Relaxed structures: amorphous Si60Al40 oxynitride with 38% N

A learned potential made each cell by melting and quenching, and DFT then relaxed it at 0 K.

A cell of the glass, with its volume free (Al16N24O38Si25), relaxed in r2SCAN+rVV10:
103
Lattice="10.6743 0 0 0 10.6743 0 0 0 10.6743" pbc="T T T"
Si 3.27 8.284 0.074
N 4.903 7.759 0.238
O 9.33 7.189 0.555
O 8.269 0.544 0.659
Si 5.296 3.162 0.831
Si 0.665 1.635 1.025
Al 5.126 6.114 1.047
N 2.352 1.659 1.159
Al 0.338 7.598 1.161
O 7.391 8.808 1.262
O 0.071 3.151 1.353
O 2.327 7.799 1.386
N 6.877 3.197 1.616
O 0.849 5.817 1.66
Si 7.661 10.381 1.893
O 0.056 0.469 1.961
O 9.066 5.274 2.025
O 3.839 5.496 1.972
Al 8.363 7.342 2.085
Si 10.525 4.576 2.157
N 6.564 6.297 2.231
N 6.146 0.368 2.344
N 4.618 2.63 2.343
Al 2.441 6.317 2.38
Al 7.5 4.692 2.512
O 10.135 8.383 2.522
Si 3.191 1.799 2.607
Si 6.179 2.041 2.662
O 5.242 8.66 3.018
Si 10.292 9.975 2.998
N 8.639 10.365 3.295
Si 5.098 10.203 3.433
N 3.55 0.326 3.52
Si 6.011 7.289 3.588
O 2.551 2.928 3.689
N 0.061 4.369 3.827
O 0.889 9.924 4.001
O 2.321 6.516 4.075
N 7.574 7.754 4.124
O 6.517 2.182 4.267
N 7.962 4.496 4.321
Si 1.184 3.401 4.613
Si 2.371 10.21 4.618
O 4.905 6.862 4.704
Al 7.766 9.581 4.706
O 0.442 2.013 4.926
O 3.195 8.844 4.873
O 6.042 10.378 4.899
O 5.303 4.304 5.015
Si 9.505 4.874 5.001
Al 3.748 3.554 5.085
Si 6.778 3.682 5.102
Si 3.343 7.234 5.065
N 9.718 6.469 5.565
Si 8.325 7.393 5.73
Al 5.983 1.295 5.804
N 2.176 4.033 5.826
N 2.131 0.32 6.079
O 4.344 2.171 6.095
N 8.527 9.008 6.225
Si 0.704 1.253 6.35
O 7.12 2.743 6.416
O 9.835 4.17 6.447
O 2.99 6.868 6.611
O 9.999 0.552 6.689
O 7.218 6.688 6.729
Al 10.388 5.774 7.243
Si 1.773 3.762 7.449
Al 9.77 9.649 7.353
O 5.636 0.813 7.461
O 1.08 2.298 7.561
Al 2.67 10.177 7.614
N 4.13 9.002 7.713
Si 4.378 2.08 7.79
Si 3.782 7.353 7.98
O 1.044 4.991 8.13
Al 7.327 3.122 8.17
O 3.275 3.512 8.222
N 0.985 9.642 8.211
N 5.02 6.186 8.272
Si 6.758 6.309 8.251
N 10.298 7.275 8.344
Al 5.439 9.996 8.301
O 5.533 3.132 8.351
O 7.442 4.828 8.519
O 3.42 0.955 8.602
Al 4.626 4.556 8.898
O 7.886 1.726 9.007
Si 1.026 8.025 8.99
N 9.152 9.888 9.181
N 2.619 7.433 9.31
N 7.277 7.432 9.442
Al 9.08 7.858 9.615
Si 7.904 0.296 9.739
Si 0.132 10.19 9.68
N 6.43 10.041 9.766
O 0.392 1.043 10.185
Al 3.427 0.929 10.483
O 4.835 1.98 10.51
Si 6.394 8.469 10.478
N 0.551 8.779 10.492
O 5.1 4.577 10.646
O 3.307 9.894 10.608

A cell of the glass, with its volume free (Al16N22O37Si23), relaxed in r2SCAN+rVV10:
98
Lattice="10.4579 0 0 0 10.4579 0 0 0 10.4579" pbc="T T T"
Si 2.067 0.037 0.013
Si 7.574 2.415 0.087
N 2.379 1.708 0.183
N 9.296 2.392 0.18
Si 10.204 3.815 0.231
O 9.137 5.09 0.325
Si 5.053 3.892 0.382
Si 4.697 7.019 0.366
O 0.616 7.124 0.378
O 8.078 7.159 0.535
O 6.967 1.017 0.622
Al 7.461 5.293 1.012
N 6.67 3.527 1.077
O 0.954 3.729 1.339
Si 2.37 2.833 1.417
N 3.679 3.962 1.44
N 3.247 6.97 1.396
Si 1.631 7.782 1.397
N 5.713 7.898 1.424
N 1.825 9.53 1.397
Si 7.368 8.085 1.685
O 7.966 9.575 1.87
Si 7.105 0.484 2.137
Al 3.308 5.415 2.518
O 5.645 0.062 2.671
O 7.7 4.953 2.798
Al 4.558 7.706 2.847
O 2.455 2.057 2.889
Al 6.938 3.311 2.963
N 1.129 7.924 3.113
Si 2.108 9.408 3.083
O 7.817 7.486 3.161
N 7.772 1.609 3.283
O 4.758 6.055 3.433
N 3.648 9.054 3.592
O 5.348 3.438 3.829
O 2.139 5.546 3.784
O 10.042 5.746 3.998
Si 4.971 10.002 4.096
O 1.315 10.427 4.111
Al 3.948 2.313 4.158
Al 8.329 6.008 4.191
Si 0.941 6.548 4.151
Al 1.343 1.824 4.37
O 9.105 9.849 4.413
Al 7.805 8.563 4.615
Si 8.668 1.046 4.653
Al 5.304 5.036 4.769
N 6.006 8.833 4.84
N 4.573 0.851 4.979
N 10.061 1.997 4.976
Al 0.251 9.271 5.063
O 7.023 5.131 5.208
N 2.564 2.718 5.31
N 8.546 7.293 5.648
O 0.893 7.59 5.652
O 4.051 4.842 5.903
O 7.882 0.792 6.07
Si 9.933 2.836 6.46
Si 3.337 3.552 6.518
Si 5.693 8.432 6.523
O 0.368 4.178 6.602
O 0.528 9.978 6.611
O 8.461 3.381 6.744
Al 4.368 0.7 6.768
O 5.42 6.87 6.846
Al 7.488 4.771 6.875
O 4.586 2.518 7.035
N 4.431 9.346 7.177
Si 8.351 7.558 7.291
Si 0.885 7.494 7.429
N 7.185 8.881 7.374
Si 7.436 0.121 7.521
O 2.694 0.954 7.744
O 0.052 1.818 7.719
O 6.001 4.341 7.731
O 1.594 6.092 7.71
Si 1.118 0.429 7.783
O 6.032 0.981 7.8
Si 1.216 4.562 7.937
N 2.614 3.725 8.035
O 7.589 6.199 8.028
O 2.066 8.437 8.031
N 9.809 7.501 8.232
Si 5.802 2.706 8.271
Al 5.701 6.019 8.387
Si 3.584 8.78 8.494
O 8.454 0.303 8.713
O 7.301 2.757 9.004
Al 3.106 2.318 9.056
O 4.417 7.472 9.226
O 0.359 4.321 9.275
N 0.75 0.022 9.381
Al 9.768 1.13 9.391
N 4.774 2.783 9.614
O 3.392 9.771 9.765
Al 9.596 6.789 10.009
N 5.575 5.564 10.36

A cell of the glass, with its volume free (Al16N24O38Si25), relaxed in r2SCAN+rVV10:
103
Lattice="10.6939 0 0 0 10.6939 0 0 0 10.6939" pbc="T T T"
O 10.159 2.529 0.123
Al 6.928 3.188 0.185
Al 3.585 2.579 0.339
Al 9.796 4.326 0.354
O 10.051 9.086 0.521
O 0.544 5.233 0.696
Al 8.444 8.33 0.949
N 8.039 4.476 1.087
Al 7.937 0.425 1.156
Al 2.549 8.201 1.165
Si 7.493 6.096 1.261
O 7.31 2.053 1.523
N 3.102 6.432 1.475
Al 3.099 0.424 1.623
Si 10.651 1.836 1.616
O 2.521 3.774 1.573
Si 1.846 5.272 1.622
N 1.25 0.775 1.663
O 7.493 9.566 1.654
N 3.635 9.414 1.922
Al 0.078 10.047 1.916
O 9.497 0.68 1.997
N 4.009 1.912 2.099
N 8.753 6.966 2.29
O 1.065 8.502 2.333
O 10.099 3.158 2.406
N 6.148 6.271 2.368
Al 8.297 3.242 2.513
Si 4.431 6.147 2.621
Si 3.288 3.114 2.978
O 1.223 5.341 3.176
N 4.091 4.617 3.482
Si 3.769 9.031 3.5
Al 7.437 6.909 3.595
O 10.442 9.852 3.85
Al 10.208 6.207 3.891
N 4.152 7.386 3.858
Si 1.024 8.714 3.984
O 6.35 1.108 4.22
N 2.157 2.814 4.295
N 7.925 3.398 4.276
O 4.954 9.733 4.294
O 2.415 9.445 4.39
Si 1.338 4.316 4.579
O 8.483 6.007 4.693
N 0.524 7.444 4.87
Si 7.469 1.966 5.016
N 10.464 4.603 4.968
O 6.753 7.933 4.974
O 8.791 0.996 5.134
Si 5.416 0.217 5.24
Si 4.038 4.889 5.159
Si 5.137 7.429 5.223
Si 8.834 4.468 5.273
Si 9.89 10.545 5.273
O 5.256 5.876 5.633
N 2.397 5.237 5.737
Al 2.274 1.528 5.767
N 4.176 1.074 6.033
O 8.958 9.235 6.027
N 0.604 0.285 6.098
O 4.347 3.649 6.133
Al 1.405 6.788 6.348
O 6.51 10.217 6.295
O 6.678 2.242 6.423
Si 7.279 8.82 6.373
O 4.81 8.287 6.521
Si 5.083 2.34 6.758
O 8.504 4.299 6.798
O 2.016 2.716 7.194
O 10.444 6.745 7.325
Al 2.598 4.401 7.471
O 2.577 7.51 7.485
Al 9.441 8.207 7.518
N 7.611 7.86 7.744
Si 0.422 0.125 7.804
Si 4.027 8.084 7.953
O 5.073 2.699 8.324
O 1.228 5.013 8.314
Al 8.081 4.256 8.425
N 10.455 9.396 8.435
N 1.962 0.463 8.46
N 10.485 1.644 8.462
O 3.833 4.953 8.532
O 4.014 9.541 8.638
Si 1.493 2.086 8.685
N 6.562 5.185 8.824
Si 0.04 5.924 8.752
O 5.113 7.345 8.911
Si 5.164 4.229 8.986
Si 6.697 6.918 9.023
O 9.522 4.987 9.331
N 7.899 2.776 9.396
Si 2.902 10.284 9.533
Si 9.187 1.741 9.569
O 2.275 2.87 9.828
O 0.131 7.152 9.783
Si 0.354 8.754 9.898
O 8.588 0.399 10.211
N 1.946 9.086 10.345
N 7.508 7.123 10.549
O 3.577 0.684 10.563
O 5.141 3.583 10.588

A cell of the glass, with its volume free (Al16N22O37Si23), relaxed in r2SCAN+rVV10:
98
Lattice="10.4349 0 0 0 10.4349 0 0 0 10.4349" pbc="T T T"
O 5.214 6.056 0.091
Si 1.282 1.608 0.291
Al 7.035 5.278 0.315
O 7.765 3.411 0.394
N 1.836 0.011 0.552
O 2.504 2.771 0.593
Al 1.677 4.483 0.618
O 4.054 8.979 0.747
Al 9.468 3.397 1
Si 4.064 2.955 1.292
N 0.172 2.035 1.502
Al 4.835 5.742 1.819
O 4.697 1.655 1.938
O 6.466 5.102 1.957
Si 1.083 9.95 2.027
Si 3.729 8.62 2.234
O 9.932 9.62 2.165
O 1.306 4.629 2.341
N 3.812 4.318 2.35
N 2.01 8.531 2.397
O 10.346 6.684 2.649
N 7.688 0.887 2.701
O 9.092 4.04 2.703
O 4.291 7.161 2.688
Al 5.898 1.173 3.098
O 7.609 8.641 3.058
Si 8.566 9.937 3.085
O 4.487 9.671 3.193
Al 0.68 2.185 3.326
Si 1.206 7.4 3.313
O 1.389 0.446 3.42
Al 8.265 2.426 3.486
Si 2.478 4.522 3.493
Si 9.619 5.478 3.505
Al 6.793 4.765 3.654
O 8.11 5.993 3.746
N 6.604 3.014 4.053
O 5.841 6.067 4.239
N 2.303 6.277 4.158
Al 7.006 7.444 4.15
N 1.911 3.165 4.378
N 9.685 2.247 4.537
Al 4.279 6.671 4.704
N 9.292 10.033 4.816
N 5.368 0.821 4.869
N 0.69 8.108 4.864
Si 4.619 9.746 4.867
Al 1.538 10.029 5.044
N 10.293 5.5 5.1
N 5.367 8.243 5.328
O 3.905 5.054 5.405
O 3.125 9.606 5.445
Si 6.069 2.222 5.489
Si 1.191 6.47 5.566
O 8.003 7.87 5.573
Si 9.524 8.511 5.567
Si 9.651 1.046 5.694
Si 1.489 2.799 6.006
N 1.028 1.049 6.221
O 7.396 1.788 6.338
O 7.693 4.809 6.362
Al 9.474 4.6 6.479
O 5.272 3.117 6.567
Si 4.021 4.117 6.682
Al 6.629 8.304 6.718
O 0.248 3.437 6.84
O 2.759 3.154 6.957
O 1.806 6.359 7.029
O 9.963 8.209 7.043
N 9.295 0.818 7.413
O 6.705 9.918 7.529
Si 7.618 0.897 7.686
Si 7.435 5.509 7.82
Si 0.49 0.833 7.945
O 4.192 5.151 7.943
N 6.991 7.132 8.048
O 9.138 5.364 8.156
O 1.045 9.865 8.472
Al 10.361 8.561 8.661
Al 2.181 6.579 8.761
N 6.546 4.539 8.944
N 6.81 1.428 9.086
O 4.077 0.05 9.165
O 0.844 1.865 9.166
O 2.761 8.133 9.197
Al 5.806 10.253 9.237
O 0.455 6.959 9.328
O 8.869 8.926 9.391
Si 4.685 4.881 9.478
Si 7.61 7.912 9.53
Si 6.565 2.962 9.72
Si 9.7 5.845 9.696
O 2.819 5.312 9.932
Si 3.07 9.51 9.981
O 6.423 8.865 10.07
N 4.952 3.364 10.321
N 10.417 4.555 10.433
N 8.285 6.526 10.376

A cell of the glass, with its volume free (Al16N24O38Si25), relaxed in r2SCAN+rVV10:
103
Lattice="10.4909 0 0 0 10.4909 0 0 0 10.4909" pbc="T T T"
N 0.314 5.06 0.075
Si 8.838 10.189 0.118
O 7.809 1.131 0.222
Si 10.374 3.433 0.336
Si 3.961 10.416 0.412
O 8.771 3.415 0.514
Al 4.166 7.298 0.452
O 7.386 6.2 0.632
N 6.046 2.969 0.684
O 1.466 9.255 0.749
Si 4.704 4.111 0.876
N 3.106 3.422 0.985
Si 7.227 7.786 1.064
Si 7.621 2.543 1.217
N 5.598 8.083 1.475
N 9.563 10.113 1.675
Si 0.405 5.25 1.758
O 4.322 10.357 1.99
N 0.439 3.425 2.124
Si 0.727 9.568 2.109
O 4.749 5.019 2.228
Si 2.267 3.714 2.475
N 1.904 5.448 2.493
O 9.648 5.87 2.468
N 8.095 8.009 2.522
Si 5.542 9.405 2.634
O 1.482 0.319 2.766
O 8.107 2.405 2.806
Si 8.438 9.633 2.933
N 6.925 10.455 2.885
N 0.763 8.146 3.226
O 3.324 7.618 3.28
Si 8.496 6.593 3.364
Al 9.743 2.903 3.529
N 7.302 5.437 3.475
Si 1.915 6.843 3.467
Si 5.662 5.124 3.551
N 2.857 2.743 3.77
Al 6.8 1.471 4.028
Al 1.815 1.202 4.164
N 5.752 3.532 4.208
O 5.284 8.868 4.165
N 9.395 9.694 4.403
O 0.057 1.66 4.582
O 4.962 6.175 4.571
Si 4.306 7.659 4.607
Si 4.319 2.715 4.72
Si 10.352 8.272 4.687
O 5.23 1.221 4.918
O 9.302 3.955 4.904
O 1.726 6.229 4.948
N 9.231 7.011 4.856
Al 7.556 4.468 4.993
Si 9.502 0.559 5.393
O 2.267 0.139 5.473
N 8.019 1.368 5.47
O 3.556 7.918 6.015
O 7.383 5.95 6.237
O 0.646 8.231 6.183
N 3.87 2.653 6.351
Al 2.087 7.038 6.43
O 7.177 3.624 6.496
Al 10.122 4.017 6.528
Si 8.816 6.723 6.501
O 1.302 3.698 6.562
Al 5.111 1.352 6.745
O 10.136 0.181 6.865
Si 2.441 0.065 7.046
Si 7.776 2.182 6.953
O 9.798 5.585 7.175
Si 2.531 2.975 7.28
O 4.787 5.277 7.326
Al 6.443 5.003 7.396
O 4.049 0.082 7.451
O 9.333 2.59 7.543
N 8.745 8.08 7.512
O 1.766 1.468 7.654
Al 10.374 8.952 7.799
N 6.535 1.596 7.912
O 6.362 9.242 7.924
O 2.226 6.106 7.966
O 1.753 9.499 8.07
Al 0.011 1.373 8.392
Al 3.709 5.192 8.621
Si 7.478 8.3 8.587
Al 4.935 9.663 8.705
N 3.023 3.476 8.829
O 6.594 6.913 8.797
O 7.058 4.456 8.966
O 0.459 7.802 9.109
O 9.758 10.436 9.263
Al 1.105 6.209 9.411
Al 6.334 1.755 9.695
Al 1.978 8.579 9.757
N 0.682 2.337 9.888
Si 6.536 5.67 9.862
O 5.294 0.401 10.006
N 3.818 8.942 9.966
Si 2.406 2.556 10.129
N 4.829 5.499 10.229
N 7.87 8.8 10.25
O 2.895 1.012 10.379
O 2.488 6.859 10.414
